Relaxed structures from a DFT study of the reaction N-H* + N-GaMe2* → (N)2GaMe* + CH4 (later ligand exchange; following N-H* + GaMe3 → N-GaMe2* + CH4; the grafted Ga is bonded to one N and one NH2 of the surface) on GaN(10-10), with one NH2 on each top Ga and one H on each top N

They can include metastable forms and reference structures, such as a clean host or a free molecule. Learned potentials proposed many of the starting structures, and made any amorphous part.

A slab (Ga48H36N60), relaxed in r2SCAN+rVV10 with the first 72 atoms held:
144
Lattice="10.8451 0 0 -4.9375 9.0948 0 0 0 27.5" pbc="T T F"
H 2.153 0.94 6
H 4.947 2.454 6.001
H 7.739 3.969 6
H -0.313 5.485 6.001
H 2.476 7.003 6
H 5.271 8.517 6.001
H 4.32 0.944 6.148
H 7.113 2.458 6.148
H -0.94 3.975 6.149
H 1.854 5.49 6.149
H 4.644 7.007 6.148
H -3.407 8.523 6.148
N 1.445 0.383 6.471
N 4.237 1.899 6.471
N 7.03 3.414 6.471
N -1.023 4.93 6.472
N 1.769 6.446 6.472
N 4.561 7.962 6.471
H 8.385 1.216 7.479
H 0.332 2.733 7.479
H 3.125 4.248 7.479
H 5.918 5.764 7.479
H -2.135 7.279 7.479
H 0.656 8.796 7.479
Ga 1.394 0.711 8.309
Ga 4.186 2.227 8.309
Ga 6.979 3.743 8.309
Ga -1.074 5.258 8.309
Ga 1.718 6.775 8.31
Ga 4.51 8.29 8.309
N 8.537 0.934 8.448
N 0.484 2.45 8.448
N 3.276 3.966 8.448
N 6.068 5.481 8.448
N -1.985 6.997 8.448
N 0.807 8.513 8.448
Ga 6.809 0.778 9.312
N 3.084 0.95 9.274
Ga -1.244 2.294 9.312
N 5.876 2.466 9.274
Ga 1.548 3.81 9.312
N 8.668 3.982 9.274
Ga 4.341 5.326 9.312
N 0.615 5.498 9.275
Ga -3.712 6.841 9.312
N 3.407 7.013 9.274
Ga -0.92 8.357 9.312
N 6.199 8.529 9.274
N 7.122 0.198 11.127
Ga 2.79 1.514 11.105
N -0.93 1.714 11.127
Ga 5.582 3.03 11.106
N 1.862 3.23 11.127
Ga 8.374 4.546 11.106
N 4.654 4.745 11.127
Ga 0.321 6.062 11.106
N -3.399 6.261 11.127
Ga 3.113 7.577 11.106
N -0.607 7.777 11.128
Ga 5.905 9.093 11.105
Ga 5.421 0.001 12.048
N 1.697 0.198 12.031
Ga 8.213 1.517 12.047
N 4.489 1.714 12.031
Ga 0.16 3.033 12.048
N 7.282 3.229 12.032
Ga 2.952 4.549 12.048
N -0.771 4.745 12.031
Ga 5.745 6.064 12.048
N 2.021 6.261 12.031
Ga -2.309 7.58 12.048
N 4.813 7.777 12.031
Ga 1.395 0.76 13.863
N 8.516 0.955 13.876
Ga 4.187 2.275 13.863
N 0.464 2.471 13.876
Ga 6.978 3.791 13.863
N 3.256 3.986 13.876
Ga -1.074 5.307 13.863
N 6.048 5.502 13.877
Ga 1.718 6.823 13.863
N -2.006 7.018 13.876
Ga 4.511 8.339 13.863
N 0.787 8.534 13.876
Ga 6.816 0.757 14.799
N 3.097 0.956 14.786
Ga 9.608 2.272 14.798
N 5.888 2.472 14.786
Ga 1.555 3.788 14.798
N -2.165 3.987 14.785
Ga 4.347 5.304 14.799
N 0.628 5.503 14.784
Ga 7.139 6.82 14.799
N 3.42 7.019 14.784
Ga -0.914 8.336 14.799
N -4.633 8.535 14.785
Ga -0.007 0.019 16.603
N 7.113 0.195 16.626
Ga 2.784 1.533 16.605
N 9.905 1.71 16.625
Ga 5.575 3.049 16.605
N 1.852 3.226 16.626
Ga -2.479 4.565 16.603
N 4.643 4.741 16.627
Ga 0.314 6.082 16.601
N 7.435 6.257 16.627
Ga 3.107 7.598 16.602
N -0.618 7.774 16.627
N 1.718 0.174 17.484
N 4.51 1.689 17.486
N 7.302 3.205 17.484
N -0.752 4.722 17.48
N 2.04 6.238 17.479
N 4.833 7.755 17.481
Ga 8.22 1.478 17.588
Ga 0.165 2.995 17.586
Ga 2.956 4.512 17.588
Ga 5.748 6.027 17.589
Ga -2.304 7.541 17.59
Ga 0.49 9.055 17.589
H 1.538 0.546 18.423
H 4.332 2.056 18.426
H 7.123 3.575 18.423
H -0.93 5.09 18.42
H 1.86 6.61 18.418
H 4.656 8.126 18.421
N 8.535 0.816 19.328
N 0.472 2.343 19.328
N 3.259 3.874 19.338
N 6.051 5.383 19.336
N -1.994 6.878 19.329
N 0.805 8.387 19.327
H 7.825 0.129 19.576
H -0.239 1.658 19.58
H 2.555 3.182 19.586
H 5.332 4.706 19.588
H -2.711 6.199 19.579
H 0.086 7.711 19.577
H 3.21 4.596 20.05
H 5.735 -0.001 20.055
H 8.513 1.523 20.055
H 0.456 3.052 20.053
H 6.025 6.104 20.051
H -2.004 7.583 20.058

A slab (C2Ga49H41N60), relaxed in r2SCAN+rVV10 with the first 72 atoms held:
152
Lattice="10.8451 0 0 -4.9375 9.0948 0 0 0 27.5" pbc="T T F"
H 2.153 0.94 6
H 4.947 2.454 6.001
H 7.739 3.969 6
H -0.313 5.485 6.001
H 2.476 7.003 6
H 5.271 8.517 6.001
H 4.32 0.944 6.148
H 7.113 2.458 6.148
H -0.94 3.975 6.149
H 1.854 5.49 6.149
H 4.644 7.007 6.148
H -3.407 8.523 6.148
N 1.445 0.383 6.471
N 4.237 1.899 6.471
N 7.03 3.414 6.471
N -1.023 4.93 6.472
N 1.769 6.446 6.472
N 4.561 7.962 6.471
H 8.385 1.216 7.479
H 0.332 2.733 7.479
H 3.125 4.248 7.479
H 5.918 5.764 7.479
H -2.135 7.279 7.479
H 0.656 8.796 7.479
Ga 1.394 0.711 8.309
Ga 4.186 2.227 8.309
Ga 6.979 3.743 8.309
Ga -1.074 5.258 8.309
Ga 1.718 6.775 8.31
Ga 4.51 8.29 8.309
N 8.537 0.934 8.448
N 0.484 2.45 8.448
N 3.276 3.966 8.448
N 6.068 5.481 8.448
N -1.985 6.997 8.448
N 0.807 8.513 8.448
Ga 6.809 0.778 9.312
N 3.084 0.95 9.274
Ga -1.244 2.294 9.312
N 5.876 2.466 9.274
Ga 1.548 3.81 9.312
N 8.668 3.982 9.274
Ga 4.341 5.326 9.312
N 0.615 5.498 9.275
Ga -3.712 6.841 9.312
N 3.407 7.013 9.274
Ga -0.92 8.357 9.312
N 6.199 8.529 9.274
N 7.122 0.198 11.127
Ga 2.79 1.514 11.105
N -0.93 1.714 11.127
Ga 5.582 3.03 11.106
N 1.862 3.23 11.127
Ga 8.374 4.546 11.106
N 4.654 4.745 11.127
Ga 0.321 6.062 11.106
N -3.399 6.261 11.127
Ga 3.113 7.577 11.106
N -0.607 7.777 11.128
Ga 5.905 9.093 11.105
Ga 5.421 0.001 12.048
N 1.697 0.198 12.031
Ga 8.213 1.517 12.047
N 4.489 1.714 12.031
Ga 0.16 3.033 12.048
N 7.282 3.229 12.032
Ga 2.952 4.549 12.048
N -0.771 4.745 12.031
Ga 5.745 6.064 12.048
N 2.021 6.261 12.031
Ga -2.309 7.58 12.048
N 4.813 7.777 12.031
Ga 1.402 0.762 13.868
N 8.516 0.956 13.876
Ga 4.185 2.271 13.87
N 0.468 2.471 13.875
Ga 6.971 3.786 13.866
N 3.259 3.986 13.879
Ga -1.075 5.307 13.861
N 6.05 5.502 13.874
Ga 1.716 6.82 13.86
N -2.002 7.021 13.878
Ga 4.508 8.338 13.86
N 0.787 8.534 13.876
Ga 6.812 0.763 14.796
N 3.097 0.96 14.809
Ga -1.235 2.277 14.791
N 5.88 2.473 14.8
Ga 1.56 3.782 14.799
N 8.675 3.986 14.775
Ga 4.356 5.301 14.797
N 0.628 5.497 14.781
Ga -3.705 6.823 14.792
N 3.418 7.012 14.775
Ga -0.913 8.342 14.802
N -4.632 8.535 14.773
Ga -0.008 0.028 16.583
N 7.118 0.208 16.619
N -0.917 1.728 16.615
Ga 5.551 3.008 16.643
N 1.876 3.217 16.636
Ga 8.361 4.565 16.589
N 4.668 4.743 16.633
Ga 0.306 6.089 16.594
N 7.435 6.26 16.622
Ga 3.092 7.605 16.584
N -0.61 7.787 16.628
Ga 2.832 1.522 16.658
N 4.812 7.775 17.443
N 1.706 0.156 17.483
N 7.304 3.2 17.468
Ga 2.968 4.534 17.529
N -0.762 4.723 17.457
N 2.035 6.232 17.466
Ga 8.25 1.474 17.577
N 4.5 1.707 17.623
Ga 0.18 3.026 17.575
Ga 5.749 6.075 17.571
Ga -2.284 7.529 17.587
Ga 0.5 9.086 17.595
H 1.499 0.463 18.434
H 7.144 3.49 18.431
H -0.992 5.101 18.386
H 1.807 6.594 18.401
H 4.588 8.144 18.377
N 8.666 0.825 19.296
N 3.398 4.024 19.342
N -1.898 6.8 19.281
N 0.947 8.343 19.283
N 0.395 2.513 19.372
N 5.78 5.748 19.435
Ga 4.289 2.212 19.543
H 1.905 8.584 19.527
H 9.579 1.199 19.565
H 4.13 4.694 19.643
H 1.338 2.341 19.696
H -1.024 7.158 19.654
H 6.594 5.273 19.806
H 8.018 1.117 20.018
H -0.044 3.13 20.046
H 2.601 4.118 19.964
H 5.699 6.616 19.954
H -2.611 6.95 19.985
H 0.376 8.67 20.054
H 2.368 0.416 20.19
H 6.807 2.984 20.187
C 5.905 2.579 20.647
C 3.105 1.061 20.667
H 6.193 1.662 21.168
H 3.746 0.409 21.267
H 2.572 1.694 21.384
H 5.595 3.297 21.413

A slab (C2Ga49H41N60), relaxed in r2SCAN+rVV10 with the first 72 atoms held:
152
Lattice="10.8451 0 0 -4.9375 9.0948 0 0 0 27.5" pbc="T T F"
H 2.153 0.94 6
H 4.947 2.454 6.001
H 7.739 3.969 6
H -0.313 5.485 6.001
H 2.476 7.003 6
H 5.271 8.517 6.001
H 4.32 0.944 6.148
H 7.113 2.458 6.148
H -0.94 3.975 6.149
H 1.854 5.49 6.149
H 4.644 7.007 6.148
H -3.407 8.523 6.148
N 1.445 0.383 6.471
N 4.237 1.899 6.471
N 7.03 3.414 6.471
N -1.023 4.93 6.472
N 1.769 6.446 6.472
N 4.561 7.962 6.471
H 8.385 1.216 7.479
H 0.332 2.733 7.479
H 3.125 4.248 7.479
H 5.918 5.764 7.479
H -2.135 7.279 7.479
H 0.656 8.796 7.479
Ga 1.394 0.711 8.309
Ga 4.186 2.227 8.309
Ga 6.979 3.743 8.309
Ga -1.074 5.258 8.309
Ga 1.718 6.775 8.31
Ga 4.51 8.29 8.309
N 8.537 0.934 8.448
N 0.484 2.45 8.448
N 3.276 3.966 8.448
N 6.068 5.481 8.448
N -1.985 6.997 8.448
N 0.807 8.513 8.448
Ga 6.809 0.778 9.312
N 3.084 0.95 9.274
Ga -1.244 2.294 9.312
N 5.876 2.466 9.274
Ga 1.548 3.81 9.312
N 8.668 3.982 9.274
Ga 4.341 5.326 9.312
N 0.615 5.498 9.275
Ga -3.712 6.841 9.312
N 3.407 7.013 9.274
Ga -0.92 8.357 9.312
N 6.199 8.529 9.274
N 7.122 0.198 11.127
Ga 2.79 1.514 11.105
N -0.93 1.714 11.127
Ga 5.582 3.03 11.106
N 1.862 3.23 11.127
Ga 8.374 4.546 11.106
N 4.654 4.745 11.127
Ga 0.321 6.062 11.106
N -3.399 6.261 11.127
Ga 3.113 7.577 11.106
N -0.607 7.777 11.128
Ga 5.905 9.093 11.105
Ga 5.421 0.001 12.048
N 1.697 0.198 12.031
Ga 8.213 1.517 12.047
N 4.489 1.714 12.031
Ga 0.16 3.033 12.048
N 7.282 3.229 12.032
Ga 2.952 4.549 12.048
N -0.771 4.745 12.031
Ga 5.745 6.064 12.048
N 2.021 6.261 12.031
Ga -2.309 7.58 12.048
N 4.813 7.777 12.031
Ga 1.401 0.762 13.866
N 8.515 0.955 13.878
Ga 4.189 2.273 13.87
N 0.464 2.47 13.874
Ga 6.971 3.785 13.869
N 3.257 3.985 13.879
Ga -1.075 5.308 13.86
N 6.047 5.5 13.875
Ga 1.72 6.822 13.86
N -2.004 7.02 13.875
Ga 4.509 8.338 13.861
N 0.789 8.535 13.876
Ga 6.813 0.761 14.801
N 3.097 0.962 14.8
Ga 9.608 2.275 14.792
N 5.882 2.472 14.809
Ga 1.556 3.781 14.797
N 8.677 3.986 14.774
Ga 4.353 5.298 14.799
N 0.631 5.499 14.776
Ga 7.138 6.822 14.791
N 3.422 7.014 14.781
Ga -0.914 8.344 14.795
N -4.632 8.537 14.773
Ga -0.01 0.021 16.587
N 7.113 0.205 16.627
Ga 2.828 1.53 16.643
N -0.926 1.721 16.622
N 1.854 3.215 16.634
Ga 8.355 4.568 16.584
N 4.655 4.727 16.636
Ga 0.312 6.096 16.586
N 7.425 6.256 16.615
Ga 3.101 7.606 16.594
N -0.615 7.785 16.618
Ga 5.556 3.001 16.658
N -0.767 4.745 17.446
N 1.712 0.164 17.466
N 7.314 3.201 17.484
Ga 2.955 4.528 17.529
N 2.04 6.235 17.467
N 4.828 7.76 17.456
Ga 8.241 1.468 17.588
N 4.491 1.704 17.622
Ga 0.148 3.032 17.572
Ga 5.739 6.046 17.577
Ga -2.294 7.526 17.576
Ga 0.482 9.077 17.594
H 1.557 0.454 18.43
H 7.168 3.541 18.435
H -0.953 5.132 18.38
H 1.862 6.624 18.401
H 4.635 8.163 18.384
N 8.637 0.737 19.278
N 3.147 3.888 19.343
N -1.979 6.828 19.296
N 0.859 8.298 19.283
N 0.406 2.823 19.435
N 6.051 5.58 19.373
Ga 4.185 2.156 19.542
H 0.129 7.63 19.524
H 7.859 0.19 19.636
H 2.185 3.64 19.64
H -2.786 6.258 19.562
H 5.67 4.699 19.692
H 0.402 1.877 19.799
H 8.891 1.408 19.993
H -0.305 3.327 19.957
H 3.5 4.608 19.967
H 5.777 6.285 20.048
H -1.884 7.533 20.019
H 0.893 8.956 20.053
H 2.165 0.467 20.195
H 6.727 2.835 20.203
C 3.004 0.996 20.65
C 5.793 2.523 20.668
H 3.618 0.247 21.158
H 6.018 1.617 21.238
H 2.584 1.644 21.425
H 5.528 3.283 21.412

A slab (C2Ga49H41N60), relaxed in r2SCAN+rVV10 with the first 72 atoms held:
152
Lattice="10.8451 0 0 -4.9375 9.0948 0 0 0 27.5" pbc="T T F"
H 2.153 0.94 6
H 4.947 2.454 6.001
H 7.739 3.969 6
H -0.313 5.485 6.001
H 2.476 7.003 6
H 5.271 8.517 6.001
H 4.32 0.944 6.148
H 7.113 2.458 6.148
H -0.94 3.975 6.149
H 1.854 5.49 6.149
H 4.644 7.007 6.148
H -3.407 8.523 6.148
N 1.445 0.383 6.471
N 4.237 1.899 6.471
N 7.03 3.414 6.471
N -1.023 4.93 6.472
N 1.769 6.446 6.472
N 4.561 7.962 6.471
H 8.385 1.216 7.479
H 0.332 2.733 7.479
H 3.125 4.248 7.479
H 5.918 5.764 7.479
H -2.135 7.279 7.479
H 0.656 8.796 7.479
Ga 1.394 0.711 8.309
Ga 4.186 2.227 8.309
Ga 6.979 3.743 8.309
Ga -1.074 5.258 8.309
Ga 1.718 6.775 8.31
Ga 4.51 8.29 8.309
N 8.537 0.934 8.448
N 0.484 2.45 8.448
N 3.276 3.966 8.448
N 6.068 5.481 8.448
N -1.985 6.997 8.448
N 0.807 8.513 8.448
Ga 6.809 0.778 9.312
N 3.084 0.95 9.274
Ga -1.244 2.294 9.312
N 5.876 2.466 9.274
Ga 1.548 3.81 9.312
N 8.668 3.982 9.274
Ga 4.341 5.326 9.312
N 0.615 5.498 9.275
Ga -3.712 6.841 9.312
N 3.407 7.013 9.274
Ga -0.92 8.357 9.312
N 6.199 8.529 9.274
N 7.122 0.198 11.127
Ga 2.79 1.514 11.105
N -0.93 1.714 11.127
Ga 5.582 3.03 11.106
N 1.862 3.23 11.127
Ga 8.374 4.546 11.106
N 4.654 4.745 11.127
Ga 0.321 6.062 11.106
N -3.399 6.261 11.127
Ga 3.113 7.577 11.106
N -0.607 7.777 11.128
Ga 5.905 9.093 11.105
Ga 5.421 0.001 12.048
N 1.697 0.198 12.031
Ga 8.213 1.517 12.047
N 4.489 1.714 12.031
Ga 0.16 3.033 12.048
N 7.282 3.229 12.032
Ga 2.952 4.549 12.048
N -0.771 4.745 12.031
Ga 5.745 6.064 12.048
N 2.021 6.261 12.031
Ga -2.309 7.58 12.048
N 4.813 7.777 12.031
Ga 1.401 0.762 13.866
N 8.515 0.955 13.877
Ga 4.189 2.273 13.87
N 0.465 2.47 13.874
Ga 6.971 3.785 13.868
N 3.257 3.985 13.879
Ga -1.075 5.308 13.86
N 6.047 5.5 13.875
Ga 1.72 6.822 13.86
N -2.004 7.02 13.876
Ga 4.509 8.338 13.861
N 0.789 8.535 13.876
Ga 6.813 0.761 14.801
N 3.097 0.962 14.8
Ga 9.608 2.275 14.792
N 5.882 2.472 14.809
Ga 1.556 3.781 14.797
N 8.677 3.985 14.774
Ga 4.353 5.298 14.799
N 0.631 5.499 14.776
Ga 7.138 6.822 14.791
N 3.422 7.014 14.781
Ga -0.914 8.344 14.796
N -4.632 8.537 14.774
Ga -0.01 0.021 16.588
N 7.113 0.204 16.627
Ga 2.828 1.53 16.643
N -0.926 1.721 16.622
N 1.854 3.216 16.633
Ga 8.356 4.568 16.584
N 4.655 4.726 16.636
Ga 0.312 6.096 16.586
N 7.425 6.256 16.615
Ga 3.101 7.606 16.594
N -0.615 7.785 16.619
Ga 5.556 3.001 16.658
N -0.767 4.745 17.446
N 1.712 0.165 17.467
N 7.314 3.2 17.484
Ga 2.955 4.528 17.529
N 2.04 6.235 17.467
N 4.829 7.758 17.455
Ga 8.241 1.468 17.587
N 4.491 1.703 17.623
Ga 0.149 3.032 17.571
Ga 5.739 6.044 17.575
Ga -2.294 7.526 17.577
Ga 0.483 9.077 17.593
H 1.556 0.456 18.43
H 7.169 3.54 18.435
H -0.953 5.131 18.381
H 1.862 6.624 18.401
H 4.637 8.157 18.385
N 8.635 0.739 19.279
N 3.147 3.887 19.343
N -1.98 6.833 19.299
N 0.861 8.298 19.282
N 0.407 2.818 19.432
N 6.05 5.581 19.372
Ga 4.186 2.155 19.543
H 0.129 7.634 19.529
H 7.859 0.189 19.635
H 2.186 3.634 19.641
H -2.787 6.264 19.566
H 5.674 4.699 19.692
H 0.373 1.872 19.794
H 8.88 1.413 19.995
H -0.287 3.342 19.956
H 3.497 4.607 19.968
H 5.77 6.286 20.046
H -1.886 7.542 20.017
H 0.905 8.957 20.051
H 2.159 0.477 20.196
H 6.732 2.819 20.199
C 3.001 1 20.651
C 5.794 2.524 20.668
H 3.611 0.249 21.161
H 6.009 1.623 21.251
H 2.583 1.651 21.425
H 5.537 3.297 21.4

A slab (C2Ga49H41N60), relaxed in r2SCAN+rVV10 with the first 72 atoms held:
152
Lattice="10.8451 0 0 -4.9375 9.0948 0 0 0 27.5" pbc="T T F"
H 2.153 0.94 6
H 4.947 2.454 6.001
H 7.739 3.969 6
H -0.313 5.485 6.001
H 2.476 7.002 6
H 5.27 8.517 6.001
H 4.32 0.944 6.148
H 7.113 2.458 6.148
H -0.94 3.975 6.149
H 1.854 5.49 6.149
H 4.644 7.007 6.148
H -3.407 8.523 6.148
N 1.445 0.383 6.471
N 4.237 1.899 6.471
N 7.03 3.414 6.471
N -1.023 4.93 6.472
N 1.769 6.446 6.472
N 4.561 7.962 6.471
H 8.385 1.216 7.479
H 0.332 2.733 7.479
H 3.125 4.248 7.479
H 5.918 5.764 7.479
H -2.136 7.279 7.479
H 0.656 8.796 7.479
Ga 1.394 0.711 8.309
Ga 4.186 2.227 8.309
Ga 6.978 3.742 8.309
Ga -1.074 5.258 8.31
Ga 1.718 6.775 8.31
Ga 4.51 8.29 8.309
N 8.537 0.934 8.448
N 0.484 2.45 8.448
N 3.276 3.966 8.448
N 6.068 5.481 8.448
N -1.985 6.997 8.448
N 0.807 8.513 8.448
Ga 6.809 0.778 9.312
N 3.084 0.95 9.274
Ga -1.244 2.294 9.312
N 5.876 2.466 9.274
Ga 1.548 3.81 9.312
N 8.668 3.982 9.274
Ga 4.341 5.326 9.312
N 0.615 5.498 9.275
Ga -3.712 6.842 9.312
N 3.407 7.013 9.274
Ga -0.92 8.357 9.312
N 6.199 8.529 9.274
N 7.122 0.198 11.128
Ga 2.79 1.514 11.105
N -0.93 1.714 11.127
Ga 5.582 3.03 11.106
N 1.862 3.23 11.127
Ga 8.374 4.546 11.106
N 4.654 4.746 11.127
Ga 0.321 6.062 11.106
N -3.399 6.261 11.127
Ga 3.113 7.577 11.106
N -0.607 7.777 11.128
Ga 5.905 9.093 11.105
Ga 5.421 0.001 12.048
N 1.697 0.198 12.031
Ga 8.213 1.517 12.047
N 4.49 1.714 12.031
Ga 0.16 3.033 12.048
N 7.282 3.229 12.032
Ga 2.952 4.549 12.048
N -0.771 4.745 12.031
Ga 5.744 6.064 12.048
N 2.021 6.261 12.031
Ga -2.309 7.58 12.048
N 4.813 7.777 12.031
Ga 1.386 0.754 13.867
N 8.518 0.953 13.878
Ga 4.186 2.276 13.86
N 0.464 2.469 13.875
Ga 6.98 3.79 13.859
N 3.255 3.988 13.879
Ga -1.075 5.306 13.86
N 6.049 5.503 13.876
Ga 1.725 6.825 13.866
N -2.005 7.019 13.879
Ga 4.511 8.337 13.869
N 0.789 8.534 13.874
Ga 6.817 0.75 14.798
N 3.092 0.955 14.775
Ga -1.231 2.267 14.799
N 5.89 2.468 14.777
Ga 1.552 3.789 14.795
N 8.681 3.982 14.776
Ga 4.347 5.313 14.797
N 0.63 5.505 14.773
Ga 7.136 6.825 14.8
N 3.421 7.025 14.801
Ga -0.911 8.34 14.793
N 6.205 8.536 14.805
N 7.118 0.186 16.633
Ga 2.773 1.533 16.586
N 9.921 1.698 16.632
Ga 5.574 3.063 16.587
N 1.839 3.22 16.629
Ga 8.358 4.573 16.589
N 4.646 4.753 16.623
Ga 0.312 6.09 16.585
N 7.435 6.268 16.625
Ga 3.152 7.596 16.643
N -0.596 7.793 16.624
Ga 5.876 9.066 16.651
N 4.492 1.714 17.447
N -0.761 4.735 17.44
N 1.729 0.163 17.479
Ga 8.222 1.495 17.533
N 7.3 3.202 17.464
N 2.034 6.229 17.465
Ga 5.421 0.007 17.582
Ga 0.142 3.025 17.58
Ga 2.965 4.499 17.569
Ga 5.744 6.05 17.594
Ga -2.273 7.523 17.581
N 4.816 7.768 17.617
H 1.571 0.463 18.44
H 4.312 2.098 18.383
H 7.133 3.586 18.402
H -0.96 5.13 18.37
H 1.875 6.517 18.429
N 8.498 0.908 19.343
N 3.268 3.814 19.305
N 6.132 5.289 19.287
N -1.855 6.801 19.267
N 0.103 2.676 19.431
N 0.742 8.951 19.445
H 5.425 4.605 19.547
Ga 4.517 8.246 19.537
H 2.441 3.305 19.607
H -2.632 6.302 19.689
H 7.57 0.79 19.764
H 9.043 1.632 19.816
H 0.607 1.897 19.834
H 0.862 8.029 19.847
H -1.494 7.456 19.948
H 4.928 0.299 19.962
H 0.279 3.489 20.01
H 3.418 4.529 20.008
H 6.167 5.954 20.051
H -3.737 8.711 20.137
H 2.468 6.587 20.194
C 3.321 7.097 20.644
C 6.148 8.584 20.64
H 3.925 6.332 21.139
H 0.058 0.371 21.262
H 6.282 7.748 21.334
H 2.922 7.743 21.432

A slab (CGa49H37N60), relaxed in r2SCAN+rVV10 with the first 72 atoms held:
147
Lattice="10.8451 0 0 -4.9375 9.0948 0 0 0 30" pbc="T T F"
H 2.153 0.94 6
H 4.947 2.454 6.001
H 7.739 3.969 6
H -0.313 5.485 6.001
H 2.476 7.003 6
H 5.271 8.517 6.001
H 4.32 0.944 6.148
H 7.113 2.458 6.148
H -0.94 3.975 6.149
H 1.854 5.49 6.149
H 4.644 7.007 6.148
H -3.407 8.523 6.148
N 1.445 0.383 6.471
N 4.237 1.899 6.471
N 7.03 3.414 6.471
N -1.023 4.93 6.472
N 1.769 6.446 6.472
N 4.561 7.962 6.471
H 8.385 1.216 7.479
H 0.332 2.733 7.479
H 3.125 4.248 7.479
H 5.918 5.764 7.479
H -2.135 7.279 7.479
H 0.656 8.796 7.479
Ga 1.394 0.711 8.309
Ga 4.186 2.227 8.309
Ga 6.979 3.743 8.309
Ga -1.074 5.258 8.309
Ga 1.718 6.775 8.31
Ga 4.51 8.29 8.309
N 8.537 0.934 8.448
N 0.484 2.45 8.448
N 3.276 3.966 8.448
N 6.068 5.481 8.448
N -1.985 6.997 8.448
N 0.807 8.513 8.448
Ga 6.809 0.778 9.312
N 3.084 0.95 9.274
Ga -1.244 2.294 9.312
N 5.876 2.466 9.274
Ga 1.548 3.81 9.312
N 8.668 3.982 9.274
Ga 4.341 5.326 9.312
N 0.615 5.498 9.275
Ga -3.712 6.841 9.312
N 3.407 7.013 9.274
Ga -0.92 8.357 9.312
N 6.199 8.529 9.274
N 7.122 0.198 11.127
Ga 2.79 1.514 11.105
N -0.93 1.714 11.127
Ga 5.582 3.03 11.106
N 1.862 3.23 11.127
Ga 8.374 4.546 11.106
N 4.654 4.745 11.127
Ga 0.321 6.062 11.106
N -3.399 6.261 11.127
Ga 3.113 7.577 11.106
N -0.607 7.777 11.128
Ga 5.905 9.093 11.105
Ga 5.421 0.001 12.048
N 1.697 0.198 12.031
Ga 8.213 1.517 12.047
N 4.489 1.714 12.031
Ga 0.16 3.033 12.048
N 7.282 3.229 12.032
Ga 2.952 4.549 12.048
N -0.771 4.745 12.031
Ga 5.745 6.064 12.048
N 2.021 6.261 12.031
Ga -2.309 7.58 12.048
N 4.813 7.777 12.031
Ga 1.401 0.759 13.873
N 8.517 0.955 13.874
Ga 4.182 2.273 13.865
N 0.465 2.468 13.872
Ga 6.976 3.788 13.864
N 3.255 3.986 13.872
Ga -1.076 5.308 13.861
N 6.052 5.502 13.874
Ga 1.716 6.821 13.863
N -2.003 7.022 13.879
Ga 4.511 8.339 13.862
N 0.787 8.533 13.877
Ga 6.818 0.755 14.797
N 3.101 0.962 14.813
Ga -1.234 2.271 14.794
N 5.883 2.465 14.784
Ga 1.555 3.784 14.795
N 8.68 3.985 14.778
Ga 4.349 5.305 14.79
N 0.624 5.501 14.783
Ga 7.142 6.82 14.8
N 3.419 7.019 14.781
Ga -0.912 8.342 14.803
N 6.212 8.532 14.786
Ga -0.004 0.011 16.605
N 7.126 0.204 16.624
N -0.925 1.708 16.618
Ga 5.565 3.032 16.602
N 1.861 3.224 16.617
Ga 8.364 4.562 16.594
N 4.644 4.737 16.609
Ga 0.307 6.089 16.598
N -3.399 6.263 16.63
Ga 3.108 7.6 16.598
N -0.611 7.792 16.633
Ga 2.815 1.542 16.651
N 1.712 0.176 17.494
N 7.3 3.192 17.464
N -0.759 4.72 17.471
N 2.03 6.246 17.466
N 4.834 7.734 17.487
Ga 8.243 1.489 17.578
N 4.517 1.717 17.622
Ga 0.182 2.997 17.581
Ga 2.942 4.544 17.557
Ga 5.764 6.004 17.583
Ga -2.29 7.556 17.591
Ga 0.51 9.074 17.6
H 1.484 0.532 18.43
H 7.09 3.585 18.391
H -0.967 5.044 18.42
H 1.797 6.614 18.398
H 4.615 8.072 18.429
N 8.602 0.861 19.326
N 0.516 2.393 19.338
N 3.21 3.888 19.286
N 6.161 5.267 19.278
N 0.958 8.323 19.281
Ga 4.391 2.509 19.372
N -1.968 6.956 19.353
H 9.586 1.001 19.549
H 1.378 2.849 19.643
H -0.989 7.066 19.603
H 1.891 8.636 19.553
H 7.028 5.648 19.654
H -0.203 2.68 19.994
H 5.435 5.383 19.974
H 0.342 8.587 20.04
H 8.089 1.351 20.052
H 3.15 4.512 20.08
H -2.501 7.447 20.063
H 6.179 1.502 20.933
C 5.192 1.942 21.052
H 4.553 1.205 21.545
H 5.263 2.817 21.699
